Relaxed structures: Pm-3m TmAu(110) on Pm-3m HoTl(110)

9 cells of TmAu(110) on 8 of HoTl(110), with [2-21] along [1-10]; the film is strained by +0.2% and +0.2% in the plane and −0.1% along its normal. The learned potential PET-MAD placed the film on the substrate, for up to three pairs of terminations. DFT then relaxed up to 6 Å on each side of the interface, with the rest of the substrate held and the rest of the film rigid, and the same atoms of each slab alone.

The interface (45 Au, 40 Ho, 40 Tl and 45 Tm atoms), relaxed in r2SCAN+rVV10:
170
Lattice="0 10.553 0 -14.9242 0 0 0 0 38.4" pbc="T T F"
Tl -13.066 2.643 7.198
Tl -9.335 2.643 7.198
Tl -5.604 2.643 7.198
Tl -1.873 2.643 7.198
Tl -13.066 7.92 7.198
Tl -9.335 7.92 7.198
Tl -5.604 7.92 7.198
Tl -1.873 7.92 7.198
Ho -11.2 0.007 7.304
Ho -7.469 0.007 7.304
Ho -3.738 0.007 7.304
Ho -0.007 0.007 7.304
Ho -11.2 5.284 7.304
Ho -7.469 5.284 7.304
Ho -3.738 5.284 7.304
Ho -0.007 5.284 7.304
Tl -13.062 0.008 9.994
Tl -9.331 0.008 9.994
Tl -5.6 0.008 9.994
Tl -1.869 0.008 9.994
Ho -11.195 2.643 10.001
Ho -7.464 2.643 10.001
Ho -3.733 2.643 10.001
Ho -0.002 2.643 10.001
Tl -13.062 5.284 9.994
Tl -9.331 5.284 9.994
Tl -5.6 5.284 9.994
Tl -1.869 5.284 9.994
Ho -11.195 7.919 10.001
Ho -7.464 7.919 10.001
Ho -3.733 7.919 10.001
Ho -0.002 7.919 10.001
Ho -11.193 0 12.667
Ho -7.462 0 12.667
Ho -3.731 0 12.667
Ho 0 0 12.667
Tl -13.059 2.638 12.667
Tl -9.328 2.638 12.667
Tl -5.597 2.638 12.667
Tl -1.865 2.638 12.667
Ho -11.193 5.277 12.667
Ho -7.462 5.277 12.667
Ho -3.731 5.277 12.667
Ho 0 5.277 12.667
Tl -13.059 7.915 12.667
Tl -9.328 7.915 12.667
Tl -5.597 7.915 12.667
Tl -1.865 7.915 12.667
Tl -1.865 5.254 15.238
Ho -14.901 2.633 15.344
Ho -11.161 2.626 15.284
Ho -7.349 2.607 15.338
Tl -13.01 5.256 15.295
Tl -5.649 5.266 15.303
Ho -11.301 7.912 15.337
Ho -7.479 7.911 15.285
Ho -3.758 7.88 15.346
Tl -13.098 10.541 15.33
Tl -9.328 10.541 15.292
Tl -5.55 10.543 15.328
Ho -3.647 2.621 15.4
Tl -9.326 5.267 15.365
Ho -0.083 7.916 15.368
Tl -1.872 10.547 15.388
Tl -9.268 2.577 17.794
Tl -9.374 7.871 17.789
Ho -0.008 5.148 17.869
Ho -3.718 5.359 17.88
Ho -14.919 0.42 18.022
Tl -12.832 2.802 17.993
Tl -5.839 7.657 18.03
Tl -13.307 8.092 18.004
Ho -3.771 10.082 17.993
Ho -11.171 0.034 18.098
Tl -5.341 2.429 18.055
Ho -7.47 10.429 18.093
Ho -7.43 4.984 18.216
Ho -11.261 5.492 18.234
Tl -1.631 7.81 18.248
Tl -2.114 2.722 18.334
Au -12.854 0.819 20.417
Au -14.164 6.639 20.545
Au -5.842 9.564 20.451
Au -9.308 10.485 20.497
Tm -10.253 2.817 20.691
Au -4.394 3.728 20.676
Tm -8.46 7.572 20.701
Tm -6.867 1.837 20.76
Au -0.789 1.902 20.799
Tm -13.516 3.864 20.848
Tm -1.859 5.284 20.781
Au -2.981 8.351 20.813
Tm -11.798 8.586 20.755
Tm -3.514 0.794 20.893
Tm -5.228 6.479 20.859
Tm -0.249 9.516 20.866
Au -7.771 4.655 21.036
Au -10.953 5.731 21.047
Tm -11.01 0.474 23.136
Tm -7.698 9.924 23.131
Tm -14.29 1.597 23.249
Au -8.563 2.283 23.179
Tm -2.689 2.907 23.221
Au -11.81 3.387 23.246
Tm -5.992 4.037 23.247
Tm -12.738 6.355 23.226
Au -10.157 8.111 23.193
Tm -4.415 8.786 23.242
Au -5.247 1.122 23.285
Au -0.26 4.56 23.292
Tm -9.357 5.197 23.335
Au -3.542 5.824 23.307
Au -6.904 7.017 23.255
Tm -1.095 7.503 23.263
Au -13.47 9.268 23.292
Au -1.89 10.485 23.27
Tm -3.549 0.506 25.686
Au -12.67 1.092 25.686
Tm -6.866 1.679 25.686
Au -1.062 2.265 25.686
Tm -10.182 2.851 25.686
Au -4.378 3.437 25.686
Tm -13.499 4.024 25.686
Au -7.695 4.61 25.686
Tm -1.891 5.196 25.686
Au -11.011 5.782 25.686
Tm -5.208 6.369 25.686
Au -14.328 6.955 25.686
Tm -8.524 7.541 25.686
Au -2.72 8.127 25.686
Tm -11.841 8.714 25.686
Au -6.037 9.3 25.686
Tm -0.233 9.886 25.686
Au -9.353 10.473 25.686
Tm -11.017 0.501 28.23
Tm -14.333 1.674 28.23
Tm -2.726 2.846 28.23
Tm -6.042 4.019 28.23
Tm -9.359 5.191 28.23
Tm -12.675 6.364 28.23
Tm -1.067 7.537 28.23
Tm -4.384 8.709 28.23
Tm -7.7 9.882 28.23
Au -5.214 1.089 28.422
Au -8.531 2.261 28.422
Au -11.847 3.434 28.422
Au -0.239 4.607 28.422
Au -3.556 5.779 28.422
Au -6.872 6.952 28.422
Au -10.189 8.124 28.422
Au -13.505 9.297 28.422
Au -1.898 10.469 28.422
Au -12.677 1.091 30.606
Au -1.069 2.264 30.606
Au -4.386 3.437 30.606
Au -7.702 4.609 30.606
Au -11.019 5.782 30.606
Au -14.335 6.954 30.606
Au -2.727 8.127 30.606
Au -6.044 9.299 30.606
Au -9.36 10.472 30.606
Tm -3.555 0.507 30.91
Tm -6.871 1.679 30.91
Tm -10.188 2.852 30.91
Tm -13.504 4.024 30.91
Tm -1.897 5.197 30.91
Tm -5.213 6.369 30.91
Tm -8.529 7.542 30.91
Tm -11.846 8.715 30.91
Tm -0.238 9.887 30.91

The strained slab of Pm-3m TmAu(110) alone (45 Au and 45 Tm atoms), relaxed in r2SCAN+rVV10:
90
Lattice="0 10.553 0 -14.9242 0 0 0 0 24" pbc="T T F"
Tm -3.554 0.506 7.043
Tm -6.87 1.678 7.043
Tm -10.187 2.851 7.043
Tm -13.503 4.023 7.043
Tm -1.896 5.196 7.043
Tm -5.212 6.369 7.043
Tm -8.529 7.541 7.043
Tm -11.845 8.714 7.043
Tm -0.237 9.886 7.043
Au -12.674 1.091 7.274
Au -1.067 2.264 7.274
Au -4.383 3.437 7.274
Au -7.7 4.609 7.274
Au -11.016 5.782 7.274
Au -14.333 6.955 7.274
Au -2.725 8.127 7.274
Au -6.041 9.3 7.274
Au -9.358 10.472 7.274
Au -5.213 1.091 9.456
Au -8.53 2.264 9.457
Au -11.846 3.437 9.456
Au -0.238 4.609 9.455
Au -3.555 5.782 9.458
Au -6.871 6.955 9.455
Au -10.188 8.127 9.457
Au -13.504 9.299 9.457
Au -1.897 10.472 9.456
Tm -11.016 0.506 9.556
Tm -14.332 1.678 9.556
Tm -2.725 2.85 9.556
Tm -6.041 4.023 9.556
Tm -9.358 5.196 9.556
Tm -12.674 6.368 9.556
Tm -1.066 7.541 9.556
Tm -4.383 8.714 9.556
Tm -7.699 9.886 9.556
Tm -3.551 0.506 11.987
Au -12.672 1.093 11.987
Tm -6.868 1.679 11.987
Au -1.064 2.265 11.987
Tm -10.184 2.851 11.987
Au -4.381 3.438 11.987
Tm -13.501 4.024 11.987
Au -7.697 4.61 11.987
Tm -1.893 5.197 11.987
Au -11.014 5.783 11.987
Tm -5.21 6.369 11.987
Au -14.33 6.955 11.987
Tm -8.526 7.542 11.987
Au -2.722 8.128 11.987
Tm -11.843 8.714 11.987
Au -6.039 9.3 11.987
Tm -0.235 9.887 11.987
Au -9.355 10.473 11.987
Tm -11.019 0.502 14.53
Tm -14.335 1.674 14.53
Tm -2.728 2.847 14.53
Tm -6.044 4.019 14.53
Tm -9.361 5.192 14.53
Tm -12.677 6.364 14.53
Tm -1.07 7.537 14.53
Tm -4.386 8.71 14.53
Tm -7.702 9.882 14.53
Au -5.216 1.089 14.723
Au -8.533 2.262 14.723
Au -11.849 3.434 14.723
Au -0.242 4.607 14.723
Au -3.558 5.779 14.723
Au -6.875 6.952 14.723
Au -10.191 8.125 14.723
Au -13.508 9.297 14.723
Au -1.9 10.47 14.723
Au -12.679 1.092 16.907
Au -1.071 2.264 16.907
Au -4.388 3.437 16.907
Au -7.704 4.61 16.907
Au -11.021 5.782 16.907
Au -14.337 6.955 16.907
Au -2.729 8.127 16.907
Au -6.046 9.3 16.907
Au -9.362 10.472 16.907
Tm -3.557 0.507 17.211
Tm -6.873 1.68 17.211
Tm -10.19 2.852 17.211
Tm -13.506 4.025 17.211
Tm -1.899 5.197 17.211
Tm -5.215 6.37 17.211
Tm -8.532 7.542 17.211
Tm -11.848 8.715 17.211
Tm -0.24 9.887 17.211
